Trigonal Ti3VSi2N2 from first principles

This crystal was modelled from Ti3VAl2N2 (P3m1; itself a constructed crystal) by rearranging the Ti and V atoms into a pattern of space group P-3m1, then replacing Al by Si.

Structure relaxed by r2SCAN in the program VASP. Also run on that structure: the hybrid HSE06 (VASP) and N12 (VASP). Relaxed separately: the machine-learned potential PET-OMat-S.

Computing times, on virtual CPUs of a shared Intel Xeon server
Method | k-points | One run
r2SCAN (VASP) | 13×13×1 | not given
r2SCAN (GPAW) | 13×13×1 | 8.6 min on 8 CPUs
N12 (VASP) | 13×13×1 | not given
HSE06 (VASP) | 12×12×1 | not given
PET-OMat-S | n/a | under 1 s on 1 CPU
PBEsol+DMFT (w2dynamics) | 14×14×2 | not given
One run is the wall time to compute the 16-atom cell from scratch, at fixed geometry with those k-points, plus any analysis of its bands, orbitals and charges, which differs between methods. HSE06 (VASP) takes its exact exchange from every second k-point along each axis. DMFT's k-points and times are for primitive cells, which can have fewer atoms, and one run covers its bands and all the iterations of its loop.

HSE06 tends to make a metal's bands too wide and its moments too large, so a GGA is often nearer to measurement. N12 is a nonseparable gradient functional of the Minnesota family, fitted to molecules and solids. The density of states is a broadened average over interpolated bands, and can be 20% or more from the value at the Fermi level itself.

The crystal is trigonal, P-3m1 (No. 164), with a = 2.969 Å, c = 25.082 Å. Its sites are N 1a (0, 0, 0), 1b (0, 0, 1/2), 2c (0, 0, 0.2553); Si 2d (1/3, 2/3, 0.1277), 2d (2/3, 1/3, 0.3828); Ti 2d (2/3, 1/3, 0.2077), 2d (1/3, 2/3, 0.3029), 2d (2/3, 1/3, 0.0477); V 2d (1/3, 2/3, 0.4576).

At 0 K, PET-OMat-S finds no imaginary vibration in a supercell of 64 atoms.

Property | Method and value
Formation energy (eV/atom) | r2SCAN gives −1.204, PET-OMat-S gives −1.138
Volume per atom (Å³) | r2SCAN gives 11.97, PET-OMat-S gives 12.11
Bulk modulus (GPa) | PET-OMat-S gives 187
Density of states within 0.4 eV of E_F (states/eV per atom) | r2SCAN gives 0.46, HSE06 gives 0.35, N12 gives 0.52

It has no band gap in r2SCAN, and the states at the Fermi level are mainly Ti d and V d. It has none in HSE06 either. Dynamical mean-field theory (PBEsol+DMFT in w2dynamics; U = 4.6 eV and J = 0.57 eV on Ti d; U = 5.8 eV and J = 0.64 eV on V d; a static U of 6 eV on N p) describes the paramagnet at 600 K. Such results depend on U and J, and some true Mott insulators stay metals. The paramagnet is a Fermi liquid. It has a mass enhancement of 1.2 and no large unscreened d moment.